Relaxed crystal structures

NaTa3N5 (C2/m), no spin, relaxed in r2SCAN:
{"group": "C2/m", "cell": {"a": 10.221, "b": 3.982, "c": 10.416, "beta": 91.09}, "sites": [["Na", "4i", 0.0063, 0, 0.2519], ["Ta", "4i", 0.2985, 0, 0.2519], ["Ta", "4i", 0.3572, 0, 0.5414], ["Ta", "4i", 0.3621, 0, 0.9477], ["N", "4i", 0.7508, 0, 0.2442], ["N", "4i", 0.1857, 0, 0.0736], ["N", "4i", 0.1764, 0, 0.4152], ["N", "4i", 0.4571, 0, 0.1198], ["N", "4i", 0.4527, 0, 0.3773]]}

TmTa2N4 (Cmcm), relaxed in r2SCAN:
{"group": "Cmcm", "cell": {"a": 3.087, "b": 10.123, "c": 10.265}, "sites": [["Tm", "4c", 0, 0.1173, 0.25], ["Ta", "8f", 0, 0.3713, 0.0691], ["N", "4a", 0, 0, 0], ["N", "4c", 0, 0.448, 0.25], ["N", "8f", 0, 0.2696, 0.6137]]}
